Relaxed structures from a DFT study of the Σ13 (320)[001] symmetric tilt grain boundary in fcc Ir

They can include metastable forms and reference structures, such as a clean host or a free molecule. Learned potentials proposed many of the starting structures, and made any amorphous part.

One form of the boundary (Ir48), relaxed in r2SCAN:
{"group": "Cmc2_1", "cell": {"a": 3.845, "b": 13.863, "c": 26.32}, "sites": [["Ir", "4a", 0, 0.0189, 0.1312], ["Ir", "4a", 0, 0.019, 0.2224], ["Ir", "4a", 0, 0.0603, 0.0362], ["Ir", "4a", 0, 0.0605, 0.3174], ["Ir", "4a", 0, 0.0963, 0.9355], ["Ir", "4a", 0, 0.0965, 0.4181], ["Ir", "4a", 0, 0.1351, 0.835], ["Ir", "4a", 0, 0.1352, 0.5186], ["Ir", "4a", 0, 0.1773, 0.7312], ["Ir", "4a", 0, 0.1775, 0.6225], ["Ir", "4a", 0, 0.2055, 0.1767], ["Ir", "4a", 0, 0.2498, 0.0593], ["Ir", "4a", 0, 0.25, 0.2944], ["Ir", "4a", 0, 0.2883, 0.9572], ["Ir", "4a", 0, 0.2884, 0.3965], ["Ir", "4a", 0, 0.326, 0.856], ["Ir", "4a", 0, 0.3262, 0.4977], ["Ir", "4a", 0, 0.3624, 0.7522], ["Ir", "4a", 0, 0.3626, 0.6015], ["Ir", "4a", 0, 0.4097, 0.1768], ["Ir", "4a", 0, 0.441, 0.0774], ["Ir", "4a", 0, 0.4412, 0.2762], ["Ir", "4a", 0, 0.4813, 0.9772], ["Ir", "4a", 0, 0.4815, 0.3764]]}

One form of the boundary (Ir88), relaxed in r2SCAN:
88
Lattice="7.69 0 0 1.9225 6.9316 0 0 0 24.2279" pbc="T T T"
Ir 2.877 0.537 0.11
Ir 6.736 0.538 0.097
Ir 2.884 3.208 0.649
Ir 6.729 3.209 0.647
Ir 2.882 5.857 1.208
Ir 6.73 5.863 1.203
Ir 0.954 1.636 1.663
Ir 4.814 1.634 1.667
Ir 4.806 4.26 2.263
Ir 8.652 4.263 2.309
Ir 8.646 6.924 2.75
Ir 4.811 6.9 2.759
Ir 2.891 2.687 3.347
Ir 6.715 2.706 3.375
Ir 2.903 5.266 3.945
Ir 6.717 5.287 3.931
Ir 0.965 1.049 4.169
Ir 4.802 1.083 4.178
Ir 8.655 3.664 5.11
Ir 4.809 6.489 5.374
Ir 8.654 6.489 5.381
Ir 4.81 3.664 5.645
Ir 4.81 1.049 6.586
Ir 0.957 1.083 6.577
Ir 2.872 5.287 6.823
Ir 6.748 5.266 6.81
Ir 2.87 2.706 7.379
Ir 6.736 2.687 7.408
Ir 4.801 6.924 8.005
Ir 8.656 6.9 7.995
Ir 4.807 4.263 8.445
Ir 8.651 4.26 8.491
Ir 0.969 1.634 9.087
Ir 4.799 1.636 9.092
Ir 6.727 5.857 9.547
Ir 2.885 5.863 9.551
Ir 2.884 3.209 10.108
Ir 6.729 3.208 10.106
Ir 6.722 0.537 10.645
Ir 2.891 0.538 10.658
Ir 4.806 4.793 11.124
Ir 8.651 4.794 11.134
Ir 0.961 2.139 11.745
Ir 4.806 2.137 11.734
Ir 2.877 6.394 12.211
Ir 6.735 6.395 12.224
Ir 2.884 3.723 12.761
Ir 6.729 3.724 12.763
Ir 2.882 1.069 13.317
Ir 6.73 1.074 13.322
Ir 4.798 5.298 13.781
Ir 8.658 5.296 13.777
Ir 0.96 2.669 14.423
Ir 4.807 2.672 14.377
Ir 0.966 0.008 14.864
Ir 4.801 0.031 14.873
Ir 2.898 4.226 15.489
Ir 6.721 4.244 15.461
Ir 2.896 1.645 16.045
Ir 6.709 1.665 16.059
Ir 4.811 5.849 16.292
Ir 8.647 5.882 16.283
Ir 0.958 3.267 17.224
Ir 0.959 0.443 17.495
Ir 4.804 0.443 17.488
Ir 4.803 3.267 17.759
Ir 8.656 5.849 18.691
Ir 4.802 5.882 18.7
Ir 6.741 1.645 18.937
Ir 2.864 1.665 18.924
Ir 2.876 4.244 19.522
Ir 6.743 4.226 19.493
Ir 0.956 0.031 20.109
Ir 4.811 0.008 20.119
Ir 0.962 2.672 20.605
Ir 4.805 2.669 20.559
Ir 4.813 5.296 21.206
Ir 8.643 5.298 21.201
Ir 2.885 1.074 21.661
Ir 6.727 1.069 21.665
Ir 2.884 3.724 22.22
Ir 6.729 3.723 22.222
Ir 2.89 6.395 22.759
Ir 6.722 6.394 22.772
Ir 0.961 2.137 23.248
Ir 4.806 2.139 23.238
Ir 4.806 4.794 23.848
Ir 8.651 4.793 23.859

One form of the boundary (Ir90), relaxed in r2SCAN:
90
Lattice="7.69 0 0 1.9225 6.9316 0 0 0 24.8483" pbc="T T T"
Ir 2.858 0.499 0.143
Ir 6.702 0.499 0.125
Ir 2.865 3.175 0.665
Ir 6.704 3.167 0.691
Ir 2.863 5.836 1.241
Ir 6.705 5.845 1.226
Ir 0.931 1.572 1.701
Ir 4.788 1.596 1.717
Ir 4.783 4.238 2.269
Ir 8.634 4.235 2.275
Ir 4.787 6.861 2.846
Ir 8.632 6.92 2.818
Ir 2.822 2.612 3.266
Ir 6.722 2.658 3.351
Ir 6.737 5.331 3.875
Ir 2.86 5.269 3.959
Ir 0.942 0.982 4.304
Ir 4.777 1.051 4.307
Ir 8.618 3.651 4.949
Ir 4.82 6.387 5.534
Ir 3.564 3.248 5.576
Ir 5.906 3.626 5.629
Ir 8.637 6.41 5.569
Ir 0.989 1.116 6.77
Ir 4.844 1.111 6.786
Ir 2.901 5.345 7.184
Ir 6.763 5.403 7.257
Ir 6.792 2.703 7.809
Ir 2.864 2.693 7.877
Ir 2.892 0.014 8.262
Ir 6.771 0.031 8.273
Ir 4.828 4.302 8.835
Ir 8.675 4.292 8.835
Ir 0.985 1.638 9.389
Ir 4.828 1.647 9.395
Ir 2.908 5.904 9.871
Ir 6.753 5.909 9.881
Ir 6.754 3.237 10.429
Ir 2.904 3.244 10.464
Ir 2.919 0.574 10.976
Ir 6.744 0.57 10.972
Ir 4.829 4.835 11.482
Ir 8.675 4.838 11.485
Ir 4.831 2.17 12.048
Ir 0.986 2.165 12.061
Ir 2.911 6.433 12.549
Ir 6.755 6.432 12.567
Ir 2.908 3.765 13.115
Ir 6.748 3.756 13.089
Ir 2.907 1.087 13.65
Ir 6.75 1.096 13.665
Ir 4.824 5.336 14.141
Ir 8.682 5.36 14.125
Ir 0.979 2.696 14.699
Ir 4.83 2.694 14.693
Ir 0.981 0.011 15.242
Ir 4.826 0.071 15.27
Ir 6.791 4.32 15.69
Ir 2.89 4.274 15.775
Ir 2.875 1.6 16.299
Ir 6.753 1.662 16.383
Ir 4.835 5.881 16.731
Ir 8.671 5.95 16.728
Ir 0.994 3.28 17.373
Ir 0.975 0.521 17.993
Ir 4.793 0.545 17.959
Ir 6.048 3.684 18
Ir 3.706 3.306 18.053
Ir 4.769 5.821 19.21
Ir 8.623 5.816 19.194
Ir 6.711 1.587 19.608
Ir 2.849 1.529 19.681
Ir 2.82 4.228 20.233
Ir 6.749 4.238 20.301
Ir 2.841 6.901 20.697
Ir 6.721 6.917 20.686
Ir 0.938 2.639 21.259
Ir 4.785 2.629 21.259
Ir 4.784 5.285 21.82
Ir 8.627 5.294 21.813
Ir 2.859 1.023 22.305
Ir 6.704 1.027 22.295
Ir 2.859 3.695 22.854
Ir 6.709 3.687 22.888
Ir 2.868 6.362 23.396
Ir 6.694 6.357 23.4
Ir 0.937 2.094 23.909
Ir 4.783 2.096 23.906
Ir 4.781 4.761 24.472
Ir 8.626 4.766 24.485

The cleaved cell (Ir48), relaxed in r2SCAN:
48
Lattice="3.845 0 0 -1.9225 6.9316 0 0 0 39.3199" pbc="T T F"
Ir -0.961 3.696 7.12
Ir 2.884 1.075 7.622
Ir 0.961 5.323 8.061
Ir 0.961 2.626 8.479
Ir -0.961 6.908 9.046
Ir -0.961 4.286 9.624
Ir 2.884 1.615 10.173
Ir 0.961 5.887 10.711
Ir 0.961 3.212 11.212
Ir 0.961 0.524 11.75
Ir -0.961 4.784 12.279
Ir 2.884 2.113 12.77
Ir 0.961 6.388 13.347
Ir 0.961 3.714 13.856
Ir 0.961 1.046 14.41
Ir -0.961 5.329 14.969
Ir 2.884 2.624 15.436
Ir 0.961 6.918 16.015
Ir 0.961 4.266 16.501
Ir 0.961 1.559 17.114
Ir -0.961 5.927 17.701
Ir 2.884 3.189 17.933
Ir 0.961 4.716 19.13
Ir 2.884 0.616 19.221
Ir 2.884 3.219 20.331
Ir -0.961 5.941 20.539
Ir 0.961 1.577 21.111
Ir 0.961 4.302 21.744
Ir 2.884 0.01 22.222
Ir 2.884 2.643 22.836
Ir -0.961 5.35 23.308
Ir 0.961 1.072 23.828
Ir 0.961 3.744 24.379
Ir 0.961 6.416 24.905
Ir 2.884 2.145 25.478
Ir -0.961 4.811 25.974
Ir 0.961 0.544 26.509
Ir 0.961 3.209 27.053
Ir 0.961 5.883 27.573
Ir 2.884 1.631 28.106
Ir -0.961 4.316 28.613
Ir 0.961 0.043 29.137
Ir 0.961 2.707 29.698
Ir 0.961 5.331 30.284
Ir 2.884 1.049 30.834
Ir -0.961 3.747 31.257
Ir -0.961 6.434 31.698
Ir 0.961 2.12 32.199
